Relaxed structures from a DFT study of the reaction H* + H* → H2(g) (recombinative desorption) at two bonded surface atoms (Ge-H and Ge-H) on H-covered Si(110)

They can include metastable forms and reference structures, such as a clean host or a free molecule. Learned potentials proposed many of the starting structures, and made any amorphous part.

A slab (Ge2H24Si58), relaxed in r2SCAN+rVV10 with the first 24 atoms held:
84
Lattice="11.5311 0 0 0 10.8716 0 0 0 25" pbc="T T F"
H 0 0.499 6
H 3.844 0.499 6
H 7.687 0.499 6
H 1.922 3.578 6
H 5.766 3.578 6
H 9.609 3.578 6
H 0 5.934 6
H 3.844 5.934 6
H 7.687 5.934 6
H 1.922 9.014 6
H 5.766 9.014 6
H 9.609 9.014 6
Si 0 1.359 7.217
Si 3.844 1.359 7.217
Si 7.687 1.359 7.217
Si 1.922 2.718 7.217
Si 5.766 2.718 7.217
Si 9.609 2.718 7.217
Si 0 6.795 7.217
Si 3.844 6.795 7.217
Si 7.687 6.795 7.217
Si 1.922 8.154 7.217
Si 5.766 8.154 7.217
Si 9.609 8.154 7.217
Si 0 0 9.129
Si 3.844 0.001 9.131
Si 7.686 0.001 9.131
Si 1.922 4.076 9.131
Si 5.765 4.076 9.131
Si 9.608 4.077 9.129
Si -0.001 5.432 9.128
Si 3.844 5.434 9.13
Si 7.687 5.434 9.129
Si 1.922 9.515 9.129
Si 5.765 9.514 9.13
Si 9.609 9.516 9.128
Si 0 1.36 11.048
Si 9.609 2.717 11.048
Si 3.842 6.796 11.047
Si 7.69 6.798 11.043
Si 11.528 6.793 11.043
Si 1.918 8.15 11.043
Si 5.766 8.152 11.047
Si 9.611 8.155 11.043
Si 3.843 1.358 11.054
Si 7.687 1.36 11.052
Si 1.922 2.717 11.051
Si 5.765 2.719 11.054
Si 0 0 12.967
Si 1.919 4.08 12.969
Si 5.768 4.094 12.961
Si 9.607 4.077 12.967
Si 3.841 5.44 12.968
Si 7.691 5.444 12.963
Si 11.528 5.438 12.964
Si 1.917 9.505 12.963
Si 5.767 9.508 12.968
Si 9.611 9.511 12.965
Si 3.84 10.854 12.961
Si 7.689 10.868 12.969
Ge 3.812 1.349 14.915
Si 7.721 1.346 14.89
Si 11.524 1.366 14.878
Si 1.886 2.731 14.889
Ge 5.795 2.728 14.916
Si 9.614 2.711 14.878
Si 3.842 6.805 14.881
Si 7.689 6.805 14.878
Si 11.529 6.802 14.877
Si 1.919 8.144 14.878
Si 5.766 8.144 14.88
Si 9.61 8.147 14.877
H 7.73 0.47 16.101
H 11.526 0.495 16.093
H 1.878 3.606 16.101
H 9.612 3.581 16.094
H 3.841 5.929 16.092
H 7.693 5.926 16.087
H 11.527 5.926 16.089
H 1.915 9.022 16.088
H 5.767 9.02 16.092
H 9.612 9.023 16.089
H 3.806 0.447 16.16
H 5.801 3.63 16.161
